Relaxed surfaces of GeSi3 (I-42d)

Miller indices refer to the conventional cell with roughly a = 5.5 Å, c = 11.0 Å. A slab's termination, or an adsorbate's site, needn't be the most stable one. Unless it was free, the lattice is the bulk crystal's, which may come from another functional.

A (001) slab (12 Ge and 36 Si atoms), relaxed in r2SCAN with the first 16 atoms held:
48
Lattice="7.7693 0 0 0 7.7693 0 0 0 29.0064" pbc="T T F"
Si 1.942 1.942 12.443
Ge 5.827 1.942 12.443
Ge 1.942 5.827 12.443
Si 5.827 5.827 12.443
Si 3.858 1.916 13.817
Si 0.026 1.969 13.817
Si 7.743 5.801 13.817
Si 3.911 5.853 13.817
Ge 0 0 15.19
Si 3.885 0 15.19
Si 0 3.885 15.19
Ge 3.885 3.885 15.19
Si 5.801 0.026 16.563
Si 1.916 3.911 16.563
Si 5.853 3.858 16.563
Si 1.969 7.743 16.563
Ge 1.964 2.555 6.725
Ge 5.823 5.212 6.726
Si 5.861 2.9 7.553
Si 1.928 4.867 7.552
Si 0.107 1.998 8.263
Si 3.826 2.048 8.284
Si 3.96 5.723 8.28
Si 7.68 5.768 8.266
Si 0.003 -0.001 9.576
Ge 3.887 -0.001 9.586
Si 3.878 3.885 9.787
Ge 7.761 3.884 9.816
Si 1.915 0.017 11.003
Si 5.858 7.752 11.003
Si 1.975 3.85 11.138
Si 5.781 3.92 11.138
Si 5.831 1.941 17.876
Si 1.947 5.827 17.875
Ge 1.948 1.94 18.004
Ge 5.833 5.826 18.003
Si 7.655 1.926 19.329
Si 4.006 1.991 19.325
Si 3.771 5.811 19.327
Si 0.122 5.874 19.323
Ge 3.956 0 20.73
Ge 0.073 3.885 20.732
Si 3.801 3.883 20.733
Si 7.684 7.764 20.734
Si 1.914 1.005 21.465
Si 5.801 4.894 21.462
Si 1.963 3.22 22.097
Si 5.845 7.108 22.099

A (100) slab (8 Ge and 24 Si atoms), relaxed in r2SCAN:
32
Lattice="5.4937 0 0 0 10.9865 0 0 0 24.8874" pbc="T T F"
Si 1.159 8.943 7.126
Si 5.168 7.189 7.714
Ge 2.327 3.288 7.976
Si 0.427 5.109 8.432
Si 3.013 8.11 8.384
Ge 0.389 10.634 8.566
Si 1.406 1.589 9.599
Si 4.044 4.152 9.583
Si 1.48 6.884 9.709
Si 4.072 9.687 9.76
Si 2.685 0.12 11.027
Si 5.384 2.793 10.992
Ge 0.079 8.285 11.108
Ge 2.816 5.502 11.152
Si 4.079 1.433 12.374
Si 1.278 4.166 12.407
Si 4.161 6.926 12.514
Si 1.469 9.66 12.481
Ge 5.425 0.008 13.736
Ge 2.668 2.791 13.779
Si 0.061 5.614 13.86
Si 2.857 8.287 13.896
Si 4.169 4.194 15.127
Si 1.267 1.391 15.178
Si 1.34 7.082 15.288
Si 4.196 9.646 15.304
Ge 2.358 5.14 16.322
Si 5.227 2.616 16.503
Si 2.319 10.602 16.455
Ge 0.42 8.781 16.912
Si 3.073 1.696 17.173
Si 1.588 3.45 17.761

A (101) slab (12 Ge and 36 Si atoms), relaxed in r2SCAN with the first 22 atoms held:
48
Lattice="5.4937 0 0 0 12.2835 0 0 0 28.6409" pbc="T T F"
Si 1.373 5.544 11.216
Si 4.12 11.686 11.216
Ge 2.747 3.685 11.864
Ge 0 9.826 11.864
Si 1.336 1.842 12.478
Si 4.083 7.984 12.478
Ge 2.747 0 13.092
Ge 0 6.141 13.092
Si 4.12 4.282 13.739
Si 1.373 10.424 13.739
Si 0 2.456 14.32
Si 2.747 8.598 14.32
Si 4.157 0.614 14.935
Si 1.411 6.755 14.935
Si 2.747 4.913 15.549
Si 0 11.055 15.549
Si 1.373 3.087 16.13
Si 4.12 9.229 16.13
Ge 2.747 1.228 16.777
Ge 0 7.369 16.777
Si 4.083 5.527 17.391
Si 1.336 11.669 17.391
Ge 5.04 0.539 7.003
Ge 5.454 8.51 7.819
Ge 3.104 2.236 8.059
Si 4.442 10.733 8.07
Si 2.375 4.562 8.265
Si 3.961 6.454 8.736
Si 1.293 0.695 8.756
Si 0.176 4.888 9.331
Si 2.575 11.067 9.412
Si 1.272 9.136 9.91
Si 4.252 3.103 10.038
Si 2.748 7.344 10.607
Si 0.015 1.222 10.654
Ge 0 3.705 18.037
Ge 2.763 9.828 17.986
Si 1.468 7.913 18.649
Si 3.96 1.894 18.778
Si 5.3 12.263 19.24
Si 2.972 6.178 19.326
Si 1.277 4.604 19.935
Si 4.076 10.322 19.934
Si 5.199 6.549 20.389
Si 1.698 0.359 20.531
Si 0.389 8.833 20.561
Si 2.635 2.517 20.736
Ge 2.264 10.52 21.606

A (112) slab (8 Ge and 24 Si atoms), relaxed in r2SCAN with the first 16 atoms held:
32
Lattice="6.728 0 0 0 7.7693 0 0 0 24.2295" pbc="T T F"
Si 0.015 3.858 10.122
Si 3.379 5.853 10.122
Si 6.713 0.026 10.165
Si 3.349 1.916 10.165
Si 4.485 0 10.936
Si 1.121 1.942 10.936
Ge 4.485 3.885 10.936
Ge 1.121 5.827 10.936
Si 1.136 1.969 13.293
Si 4.47 3.911 13.336
Si 1.106 5.801 13.336
Si 4.5 7.743 13.293
Ge 2.242 0 14.108
Ge 5.606 1.942 14.108
Si 2.242 3.885 14.108
Si 5.606 5.827 14.108
Si 2.283 3.953 6.699
Si 5.647 5.758 6.699
Si 5.767 2.005 7.518
Si 2.403 7.706 7.518
Ge 3.396 2.071 7.717
Si 0.151 4.014 7.723
Si 3.515 5.698 7.723
Ge 0.032 7.641 7.717
Si 2.171 3.974 16.503
Si 5.535 5.738 16.503
Si 5.627 2.058 16.564
Si 2.263 7.653 16.564
Si 3.295 1.961 16.713
Si 6.659 7.75 16.713
Ge 0.014 3.934 17.63
Ge 3.378 5.778 17.63

A (116) slab (14 Ge and 42 Si atoms), relaxed in r2SCAN with the first 20 atoms held:
56
Lattice="7.7693 0 0 0 12.8837 0 0 0 25.5165" pbc="T T F"
Si 0 1.171 11.516
Ge 3.885 1.171 11.516
Si 1.942 7.612 11.516
Ge 5.827 7.612 11.516
Si 3.911 3.537 11.919
Si 7.743 3.489 11.941
Si 1.969 9.931 11.941
Si 5.801 9.979 11.919
Ge 1.942 4.099 13.172
Si 5.827 4.099 13.172
Ge 0 10.54 13.172
Si 3.885 10.54 13.172
Si 0.026 0.023 13.575
Si 5.853 6.417 13.598
Si 1.916 6.465 13.575
Si 3.858 12.859 13.598
Si 1.942 0.585 14.829
Ge 5.827 0.585 14.829
Si 0 7.027 14.829
Ge 3.885 7.027 14.829
Si 1.904 6.659 7.131
Si 5.715 6.714 7.882
Ge 5.182 1.959 8.026
Ge 3.722 7.997 8.101
Si 0.037 7.832 8.171
Si 3.921 10.508 8.203
Si 1.973 4.522 8.516
Si 5.758 4.404 8.58
Si 2.856 2.345 8.693
Si 7.723 10.065 9.006
Ge 2.054 11.051 9.711
Si 5.706 11.059 9.736
Si 3.868 4.737 9.933
Ge 7.763 4.662 9.878
Si 5.819 0.623 10.154
Si 1.925 0.652 10.179
Si 3.855 7.021 10.337
Si 0.029 7.001 10.369
Si 7.712 9.324 15.199
Si 3.941 9.364 15.184
Si 5.827 3.037 15.285
Si 1.985 2.975 15.366
Si 5.824 9.607 16.548
Ge 1.942 9.739 16.461
Ge 0.002 3.699 16.606
Si 3.913 3.742 16.586
Si 1.961 12.251 16.946
Si 7.731 6.169 17.009
Si 5.731 11.971 16.964
Si 4.053 6.152 17.078
Si 2.008 7.272 17.306
Si 7.642 0.194 17.614
Si 4.793 1.995 17.875
Ge 5.894 7.479 18.155
Si 7.06 2.24 18.418
Ge 3.894 12.75 18.355

A (114) slab (10 Ge and 30 Si atoms), relaxed in r2SCAN with the first 16 atoms held:
40
Lattice="7.7693 0 0 3.8846 9.5151 0 0 0 24.0224" pbc="T T F"
Si 3.885 6.343 10.329
Ge 7.769 6.343 10.329
Si 3.858 8.7 10.344
Si 7.796 8.743 10.314
Si 1.916 2.399 11.435
Ge 1.942 -0.001 11.451
Si 5.827 -0.001 11.451
Si 5.853 2.357 11.466
Ge 3.885 3.171 12.572
Si 7.769 3.171 12.572
Si 7.743 5.528 12.587
Si 3.911 5.571 12.557
Si 5.827 6.342 13.693
Ge 9.712 6.342 13.693
Si 5.853 8.7 13.708
Si 9.685 8.743 13.678
Si 5.869 8.769 6.75
Ge 9.079 6.259 6.899
Si 6.744 6.803 7.493
Si 9.651 8.458 7.521
Si 7.81 2.417 7.751
Si 3.8 0.047 8.032
Ge 3.958 9.51 8.063
Si 3.857 2.29 8.584
Ge 5.986 3.144 9.149
Si 1.81 3.183 9.161
Si 5.79 5.537 9.185
Si 9.713 5.55 9.186
Si 3.885 0.017 14.819
Ge 7.754 0.025 14.815
Si 7.65 2.426 14.832
Si 4.055 2.373 14.915
Si 1.969 3.223 15.421
Si 5.873 5.586 15.935
Si 9.633 5.459 16.012
Ge 5.869 3.16 16.345
Si 3.824 6.562 16.513
Si 8.689 8.191 16.503
Si 10.943 8.689 16.988
Ge 7.748 6.214 17.392
